Relaxed structures: amorphous Al57Hf43 oxynitride with 12% N

A learned potential made each cell by melting and quenching, and DFT then relaxed it at 0 K.

A cell of the glass, with its volume free (Al21Hf16N7O53), relaxed in r2SCAN+rVV10:
97
Lattice="10.4261 0 0 0 10.4261 0 0 0 10.4261" pbc="T T T"
N 6.771 8.557 0.24
O 7.322 3.12 0.335
Hf 1.861 9.515 0.357
N 1.847 5.259 0.497
Al 7.898 7.103 0.469
Al 7.985 1.513 0.56
O 9.781 5.036 0.604
Al 0.466 6.596 0.872
O 4.004 3.884 1.057
Al 4.852 8.179 1.152
O 9.316 2.175 1.425
O 9.366 7.649 1.355
O 6.704 0.842 1.575
Hf 5.277 2.391 1.628
O 4.618 6.433 1.554
O 7.32 5.932 1.692
O 3.375 9.21 1.716
Al 2.408 4.097 1.781
Hf 8.401 4.156 1.788
Al 7.153 9.566 1.761
O 0.994 10.354 2.128
Al 0.181 1.512 2.361
O 1.336 2.823 2.374
O 1.074 7.241 2.424
O 3.87 1.421 2.53
Al 5.771 5.494 2.495
O 5.874 8.714 2.576
O 8.678 10.035 2.636
N 6.442 3.707 2.758
Hf 10.147 8.628 3.159
O 9.572 4.371 3.402
O 2.498 4.785 3.407
Hf 2.852 0.038 3.541
Hf 2.356 6.83 3.905
O 9.93 1.651 4.021
Al 8.4 0.636 4.2
O 5.412 5.557 4.245
O 4.095 7.752 4.203
Al 5.496 8.897 4.246
O 8.937 7.539 4.337
Hf 1.072 3.576 4.378
N 1.527 8.845 4.451
Al 6.172 3.941 4.571
O 6.934 10.056 4.563
O 1.807 1.412 4.688
O 4.454 10.284 4.814
O 0.771 5.732 4.919
Hf 9.172 5.618 4.967
O 5.03 2.709 5.108
O 7.546 1.952 5.151
O 9.48 9.925 5.207
O 7.57 4.481 5.524
O 6.288 7.876 5.465
Al 0.329 0.826 5.631
Hf 5.884 0.959 5.851
O 2.721 6.573 5.933
O 10.063 3.971 6.034
Hf 4.73 6.66 5.963
O 2.381 3.715 6.053
Hf 8.037 8.637 6.079
Al 8.484 3 6.431
Al 4.059 3.322 6.455
Hf 1.82 8.715 6.497
O 5.085 4.776 6.687
O 8.455 6.549 6.742
O 9.542 1.593 6.802
Hf 1.424 5.335 7.025
O 3.705 8.579 7.071
O 7.082 10.267 7.124
N 1.132 0.109 7.24
O 0.562 7.359 7.179
O 4.431 1.771 7.358
Hf 6.945 5.38 7.811
O 5.684 7.08 7.824
N 7.414 3.372 7.887
N 8.745 8.727 8.133
Hf 9.556 0.151 8.24
Al 9.507 6.975 8.228
O 2.917 5.395 8.328
O 0.037 5.408 8.518
Al 4.62 8.291 8.495
Al 1.544 1.259 8.737
Al 4.472 0.899 8.897
O 5.352 9.836 8.861
Al 7.127 9.483 9.026
O 1.181 2.918 9.059
Al 6.357 3.218 9.31
O 8.118 6.346 9.296
O 5.613 4.821 9.403
O 2.912 0.431 9.522
O 8.038 0.544 9.579
O 0.402 0.337 9.822
Al 0.608 4.383 9.838
O 5.231 2.021 9.948
O 3.914 7.74 9.988
Hf 3.783 5.595 10.109
O 1.008 7.916 10.174

A cell of the glass, with its volume free (Al21Hf16N7O53), relaxed in r2SCAN+rVV10:
97
Lattice="10.4924 0 0 0 10.4924 0 0 0 10.4924" pbc="T T T"
O 5.993 8.547 0.139
O 9.617 9.172 0.148
Al 7.871 8.637 0.24
O 3.409 3.154 0.624
O 3.302 9.669 0.585
Hf 2.508 1.045 0.675
O 0.806 2.296 0.735
Hf 1.672 8.225 1.025
Al 7.292 3.11 1.081
Hf 9.673 0.458 1.204
Al 4.629 8.735 1.229
Hf 1.56 4.289 1.432
O 7.816 10.039 1.421
O 1.127 10.299 1.543
O 8.779 2.326 1.682
O 1.131 6.22 1.717
O 6.322 4.513 1.88
O 3.529 7.49 1.875
N 6.28 2.01 2.426
Hf 4.608 3.198 2.445
O 8.236 6.617 2.408
Al 6.693 0.237 2.507
O 3.437 1.485 2.515
O 3.205 4.804 2.623
O 5.221 9.744 2.558
O 0.229 8.349 2.655
O 0.093 4.196 2.863
Hf 10.09 6.495 3.006
Al 6.86 5.752 3.053
Al 9.656 2.703 3.173
O 10.269 0.979 3.263
Al 3.616 6.418 3.298
Al 0.818 9.884 3.496
Al 4.006 0.157 3.572
O 5.379 6.512 3.708
O 7.567 0.15 4.062
N 2.565 9.686 4.068
O 4.878 3.417 4.372
Hf 6.594 2.155 4.646
N 8.648 2.736 4.695
O 5.193 0.642 4.811
O 7.504 5.528 4.778
O 2.618 6.778 4.769
O 10.165 9.559 4.858
O 10.372 6.786 4.998
Hf 9.31 0.811 5.396
Al 6.56 9.876 5.384
O 5.209 8.689 5.508
O 0.769 1.582 5.694
Hf 6.219 6.927 5.706
O 7.808 8.415 5.658
Hf 3.117 8.753 5.719
Al 1.348 5.788 5.79
Al 9.614 8.208 5.801
O 2.41 4.171 5.935
O 10.446 4.491 6.036
Hf 8.403 4.287 6.239
Hf 4.457 3.969 6.281
O 7.289 0.757 6.371
Al 1.026 3.171 6.371
N 6.532 3.322 6.394
N 4.811 5.86 6.633
O 1.425 8.92 6.712
O 3.242 0.177 6.765
O 9.699 0.274 7.291
O 1.417 6.384 7.438
Hf 1.34 0.509 7.5
O 9.694 8.046 7.593
O 8.196 5.726 7.757
O 6.424 7.59 7.782
O 8.63 3.004 7.94
Hf 6.794 2.026 7.965
O 0.886 2.584 8.041
N 4.586 2.697 7.958
Al 4.073 0.932 8.091
Al 8.143 7.541 8.247
Al 0.944 8.087 8.219
Al 4.799 6.529 8.358
O 5.611 0.23 8.465
O 4.195 8.184 8.536
Al 5.782 8.985 8.837
O 7.777 9.301 8.946
Al 9.46 10.009 8.927
O 0.765 9.805 8.96
O 3.483 5.363 9.071
Al 1.794 5.822 9.072
O 2.718 1.057 9.178
O 5.919 5.38 9.371
Hf 10.036 3.02 9.521
Al 7.68 5.401 9.5
Hf 4.653 3.794 9.625
O 9.316 1.138 9.801
N 1.422 7.389 9.808
O 0.926 4.558 9.984
O 8.148 7.01 9.98
O 6.354 2.69 10.052
O 8.481 4.14 10.407

A cell of the glass, with its volume free (Al21Hf16N7O53), relaxed in r2SCAN+rVV10:
97
Lattice="10.4173 0 0 0 10.4173 0 0 0 10.4173" pbc="T T T"
O 3.474 7.679 0.053
O 5.72 2.845 0.185
O 8.242 2.856 0.281
O 0.608 7.828 0.316
Hf 8.991 7.055 0.594
Al 1.932 3.741 0.798
O 4.859 5.31 0.931
O 1.913 5.468 0.933
Al 8.177 10.164 1.113
N 9.925 0.623 1.162
Al 6.921 2.293 1.354
O 3.047 2.591 1.38
Al 4.292 6.971 1.491
Hf 3.233 0.721 1.607
O 0.373 3.298 1.705
O 9.937 5.869 1.854
O 7.16 0.736 2.095
O 5.147 8.349 2.138
O 8.521 8.594 2.112
Al 5.171 4.543 2.532
O 6.513 3.422 2.651
Al 1.208 6.392 2.688
O 3.069 6.627 2.81
O 1.708 10.41 2.795
Al 9.789 4.377 2.953
N 4.471 0.755 3.159
Hf 0.044 1.298 3.169
O 5.515 5.992 3.495
O 0.662 7.923 3.492
O 9.047 2.73 3.608
O 4.034 3.706 3.583
Hf 5.341 9.479 3.728
O 8.264 5.022 3.766
Al 8.883 8.815 3.863
N 0.752 5.125 4.01
O 1.395 2.344 4.104
Al 1.729 9.179 4.081
Al 7.461 3.4 4.197
Al 4.596 2.127 4.304
Al 4.056 6.874 4.346
O 3.421 8.641 4.467
O 7.264 9.523 4.459
O 9.772 10.287 4.525
Hf 2.335 3.907 4.796
O 8.84 7.333 4.847
O 6.337 2.085 4.95
Hf 7.085 6.228 4.943
Al 10.138 6.119 5.189
O 5.487 7.499 5.374
O 6.589 4.395 5.585
O 3.376 5.845 5.62
O 1.618 9.929 5.727
O 5.008 10.186 5.782
N 3.732 2.559 5.93
Hf 6.916 0.425 6.065
O 0.808 6.945 6.324
Al 3.323 9.779 6.31
O 9.337 4.965 6.39
O 8.542 1.701 6.627
Hf 10.182 0.183 6.724
N 1.631 4.196 6.812
O 0.645 1.907 6.882
Hf 5.434 3.235 6.879
Al 2.195 5.91 6.916
Al 10.327 3.572 6.982
O 7.233 6.614 7.056
O 8.15 9.678 7.296
Hf 5.343 7.298 7.443
O 3.575 8.356 7.41
Hf 2.549 2.486 7.712
N 6.086 1.438 7.773
O 3.146 0.412 7.863
Al 0.419 7.445 7.944
O 0.429 9.166 8.094
Hf 8.23 5.372 8.302
O 9.439 3.59 8.55
O 6.797 3.913 8.458
O 4.913 5.767 8.502
O 1.872 6.575 8.539
Hf 7.887 2.065 8.608
N 4.179 3.247 8.646
O 5.816 8.747 8.787
O 9.824 0.922 8.92
O 9.626 6.682 8.912
Al 7.415 9.489 8.894
Hf 3.727 9.392 9.251
Al 5.07 1.758 9.363
O 1.489 3.01 9.646
Al 5.27 4.445 9.704
O 7.326 0.527 9.898
O 8.611 8.922 10.091
Hf 0.25 9.761 10.105
O 7.591 5.944 10.173
Al 1.968 6.791 10.247
O 4.566 0.406 10.361
Hf 10.109 2.383 10.405
O 2.169 10.098 10.388

A cell of the glass, with its volume free (Al22Hf16N8O53), relaxed in r2SCAN+rVV10:
99
Lattice="10.4579 0 0 0 10.4579 0 0 0 10.4579" pbc="T T T"
O 0.458 10.383 0.027
O 8.902 1.73 0.134
O 0.212 3.561 0.075
O 8.573 8.967 0.085
O 6.072 8.345 0.227
O 0.303 7.243 0.342
Al 3.486 0.952 0.356
O 2.681 5.804 0.616
Al 8.438 0.099 0.828
O 5.665 5.407 0.793
O 6.777 0.62 0.852
Hf 2.052 3.858 1.003
Hf 8.841 3.831 1.077
O 2.048 1.647 1.304
O 6.962 3.121 1.719
O 8.601 5.696 1.685
Hf 1.557 7.093 1.732
Al 0.875 0.224 1.795
O 1.94 9.169 1.772
O 3.865 3.521 1.908
Hf 5.939 7.139 1.857
O 9.518 0.139 2.159
O 4.208 0.578 2.166
Al 5.553 4.16 2.242
O 4.192 7.868 2.232
Al 6.249 1.5 2.272
O 1.137 5.099 2.435
Al 3.464 9.403 2.657
O 9.801 3.044 2.789
Al 8.892 6.911 2.909
O 7.44 7.996 2.962
O 0.033 7.67 3.141
Al 3.643 2.147 3.216
O 6.02 5.57 3.326
O 5.38 2.69 3.528
O 0.891 0.477 3.605
N 7.17 0.768 3.648
Al 0.638 3.925 3.658
Hf 9.322 1.239 3.887
O 2.13 2.967 3.857
O 2.775 9.116 4.228
O 8.624 6.115 4.5
Hf 7.181 9.488 4.564
Hf 0.702 9.038 4.654
O 3.767 1.198 4.814
Al 6.884 5.671 4.891
O 8.146 2.803 5.127
N 9.222 9.817 5.138
O 0.311 4.564 5.227
O 5.21 9.018 5.176
O 10.425 2.015 5.402
Hf 6.344 2.127 5.401
Al 10.107 6.125 5.609
Al 3.624 9.975 5.553
Hf 1.966 2.068 5.71
O 6.08 4.357 5.785
N 0.845 7.433 5.907
O 1.86 0.068 6.174
N 6.928 0.231 6.213
O 6.745 7.017 6.166
O 4.042 6.383 6.357
Al 5.051 7.844 6.564
Hf 9.451 3.356 6.662
N 3.295 3.469 6.718
Al 4.621 4.773 6.703
O 3.385 8.66 6.894
O 9.078 5.5 7.003
Hf 8.772 0.007 7.139
Al 2.273 7.218 7.072
O 4.104 0.493 7.371
Al 7.991 6.797 7.461
Al 5.873 0.168 7.649
N 0.762 2.89 7.582
N 6.027 2.152 7.692
Al 1.966 4.106 7.857
N 8.816 1.94 8.005
O 8.713 8.383 7.992
O 2.084 5.784 8.107
O 5.706 8.798 8.078
O 0.168 10.392 8.114
Hf 2.313 10.052 8.155
Hf 4.146 2.438 8.375
O 4.971 4.685 8.534
O 1.577 8.231 8.546
O 7.287 10.409 8.853
O 7.186 6.66 9.001
O 2.392 1.374 9.183
O 4.163 7.046 9.177
Hf 0.102 1.787 9.253
Al 7.289 8.574 9.348
Al 3.345 5.615 9.433
Hf 7.067 1.983 9.508
O 2.796 3.853 9.509
Hf 10.345 8.693 9.531
Al 6.328 5.233 9.599
Al 4.698 8.54 9.619
O 7.582 3.992 9.777
O 3.628 9.829 9.963
O 4.883 1.946 10.208

A cell of the glass, with its volume free (Al21Hf16N7O53), relaxed in r2SCAN+rVV10:
97
Lattice="10.3515 0 0 0 10.3515 0 0 0 10.3515" pbc="T T T"
Hf 0.825 2.899 0.095
O 10.127 4.651 0.141
Al 2.817 8.957 0.243
Al 1.975 6.01 0.388
O 2.344 1.628 0.513
N 4.172 10.225 0.533
Hf 4.88 4.3 0.586
O 2.599 4.356 0.741
N 3.45 7.185 0.672
O 9.647 1.779 1.05
Hf 7.648 2.678 1.305
Al 8.295 8.274 1.367
O 5.939 5.898 1.597
O 8.734 6.644 1.613
O 9.524 9.541 1.571
Al 9.977 5.266 1.845
O 0.99 6.489 1.779
O 6.749 8.994 1.916
O 2.072 9.197 1.942
O 5.82 3.087 2.083
Hf 3.076 0.637 2.262
Al 9.44 0.702 2.436
O 0.622 3.755 2.363
O 8.451 4.256 2.361
Al 7.46 5.726 2.455
Hf 4.329 6.846 2.617
O 7.74 1.082 2.717
Al 2.346 3.969 2.719
O 3.965 4.86 2.745
O 3.38 2.541 2.854
Al 1.467 7.808 2.9
O 4.819 0.162 3.11
Al 6.531 10.222 3.163
O 0.14 1.332 3.608
Al 4.846 3.417 3.569
O 7.648 6.659 3.906
N 2.754 7.008 3.968
O 0.356 8.524 4.045
O 10.232 5.717 4.183
O 5.298 7.598 4.199
O 2.693 0.374 4.429
Hf 10.167 3.341 4.516
O 1.909 3.965 4.518
O 5.952 4.657 4.536
Al 4.568 0.413 4.895
O 5.168 2.237 4.942
O 6.454 10.335 4.886
Hf 0.772 0.021 5.105
O 8.287 3.213 5.126
Al 6.343 6.429 5.145
Hf 9.236 7.361 5.074
Al 3.894 7.693 5.441
Al 6.585 3.285 5.542
Hf 1.564 5.817 5.484
O 9.058 9.528 5.528
N 0.373 1.877 6.08
O 4.297 9.374 6.069
Al 7.599 10.26 6.166
O 7.613 6.938 6.304
O 0.347 4.343 6.447
O 5.027 6.533 6.425
O 2.52 7.268 6.522
O 3.147 4.603 6.655
N 10.272 6.84 6.793
O 1.43 9.789 6.899
Hf 1.939 3.047 6.957
O 7.757 1.411 7.095
O 5.925 3.754 7.151
Al 4.695 5.053 7.329
O 6.781 9.259 7.318
Al 9.395 2.129 7.373
Al 4.995 9.236 7.706
Hf 1.246 8.002 7.915
O 2.76 1.497 8.116
Hf 8.038 7.812 8.124
O 8.635 3.508 8.189
Al 1.366 0.44 8.329
Hf 9.95 5.142 8.38
O 9.648 9.031 8.356
O 5.191 0.474 8.573
O 3.455 8.431 8.607
Hf 6.709 2.518 8.669
O 1.31 3.769 8.678
N 10.327 1.457 8.869
O 8.386 6.138 8.988
O 4.63 5.445 9.081
O 5.814 8.093 9.134
O 1.237 6.457 9.223
Al 4.382 7.141 9.432
Al 3.793 1.266 9.608
O 1.411 9.529 9.619
O 4.756 2.739 9.671
Hf 9.341 0.025 9.936
N 7.441 1.102 10.112
O 7.955 8.756 10.072
O 6.87 3.854 10.22
Hf 6.128 9.839 10.266
